Relaxed point defects in AgCaSF (Pccm)

Each is one defect in a periodic cell, named by the atoms that it adds and removes. Nearby atoms may have rearranged, and its site needn't be the most stable one. Unless it was free, the lattice is the bulk crystal's, which may come from another functional.

Na in place of one Ca atom (Ag16Ca15F16NaS16, charge -1), relaxed in r2SCAN+rVV10:
64
Lattice="0 9.1583 -5.5527 0 -9.1583 -5.5527 -10.6968 0 -5.5527" pbc="T T T"
F -7.995 -0.031 -15.231
Ca -9.357 -1.294 -13.898
S -9.315 2.646 -13.812
F -10.693 0.004 -12.486
F -8.017 0.005 -12.486
F -5.361 0.002 -12.504
Na -9.358 -7.966 -11.106
Ag -10.635 -4.656 -11.111
S -9.318 -2.644 -11.11
S -3.961 -2.597 -11.11
Ca -6.689 -1.322 -11.111
Ca -9.356 1.34 -11.11
Ca -4.025 1.328 -11.11
S -6.691 2.623 -11.111
S -9.317 6.544 -11.109
Ag -8.005 -4.629 -9.723
F -10.691 0.007 -9.734
F -8.027 0.004 -9.737
F -5.359 0.004 -9.717
F -2.694 0.012 -9.722
F -0.025 -0.028 -9.679
Ag -8.024 4.596 -9.719
Ca -6.707 -7.833 -8.356
Ca -1.311 1.323 -8.356
S -9.316 2.647 -8.409
S -3.972 -6.548 -8.342
Ag -5.344 -4.588 -8.333
Ag -0.003 -4.565 -8.325
S -6.71 -2.625 -8.341
S -1.393 -2.617 -8.318
Ca -9.356 -1.295 -8.324
Ca -4.013 -1.305 -8.333
Ca -6.708 1.324 -8.311
S -3.973 2.609 -8.326
Ag -5.341 4.573 -8.333
S -6.711 6.535 -8.326
Ca -4.014 7.853 -8.338
F -7.987 -0.033 -6.991
F -2.685 -9.145 -6.947
Ag -8.027 -4.558 -6.947
Ag -2.673 -4.579 -6.939
F -5.334 0.014 -6.945
F -2.655 0.008 -6.949
Ag -8.008 4.534 -6.943
Ag -2.67 4.584 -6.949
S -1.421 -6.529 -5.558
Ag -5.356 -4.548 -5.558
S -3.983 -2.592 -5.558
Ca -6.703 -1.274 -5.558
Ca -1.327 -1.319 -5.559
Ca -4.004 1.33 -5.557
S -6.706 2.634 -5.559
S -1.395 2.621 -5.562
Ag -5.308 4.577 -5.556
Ag -0.002 4.583 -5.558
Ca -1.314 7.886 -5.557
Ag -2.665 -4.581 -4.175
F -5.331 0.017 -4.17
F -2.663 0.007 -4.166
Ag -2.664 4.58 -4.165
Ag -0.002 -4.566 -2.785
S -1.394 -2.612 -2.794
Ca -1.311 1.324 -2.759
F -0.03 -0.031 -1.438
